Relaxed structures from a DFT study of the gas-phase oxidative addition Rh(EtCp)(CO) + Si2H6 → Rh(EtCp)(SiH3)2(CO)

They can include metastable forms and fragments. Learned potentials proposed many of the starting structures.

A free molecule (8 C, 15 H, 1 O, 1 Rh and 2 Si atoms, singlet), relaxed in ωB97X-D3(BJ):
27
pbc="F F F"
Rh 0.132 1.258 -0.402
C -0.505 -2.823 1.747
H -0.215 -3.867 1.553
H -0.141 -2.549 2.75
H -1.605 -2.773 1.765
C 0.071 -1.887 0.679
H 1.17 -1.971 0.658
H -0.283 -2.187 -0.32
C -0.306 -0.452 0.924
C 0.43 0.501 1.711
H 1.417 0.334 2.141
C -0.33 1.695 1.79
H -0.033 2.611 2.301
C -1.572 1.487 1.097
H -2.38 2.21 0.997
C -1.562 0.165 0.582
H -2.364 -0.312 0.018
C 0.626 2.814 -1.272
O 0.939 3.763 -1.828
Si -0.642 0.511 -2.461
H 0.28 0.731 -3.61
H -0.937 -0.949 -2.415
H -1.921 1.197 -2.806
Si 2.073 0.309 -1.267
H 3.01 0.007 -0.144
H 2.817 1.168 -2.228
H 1.832 -0.991 -1.959
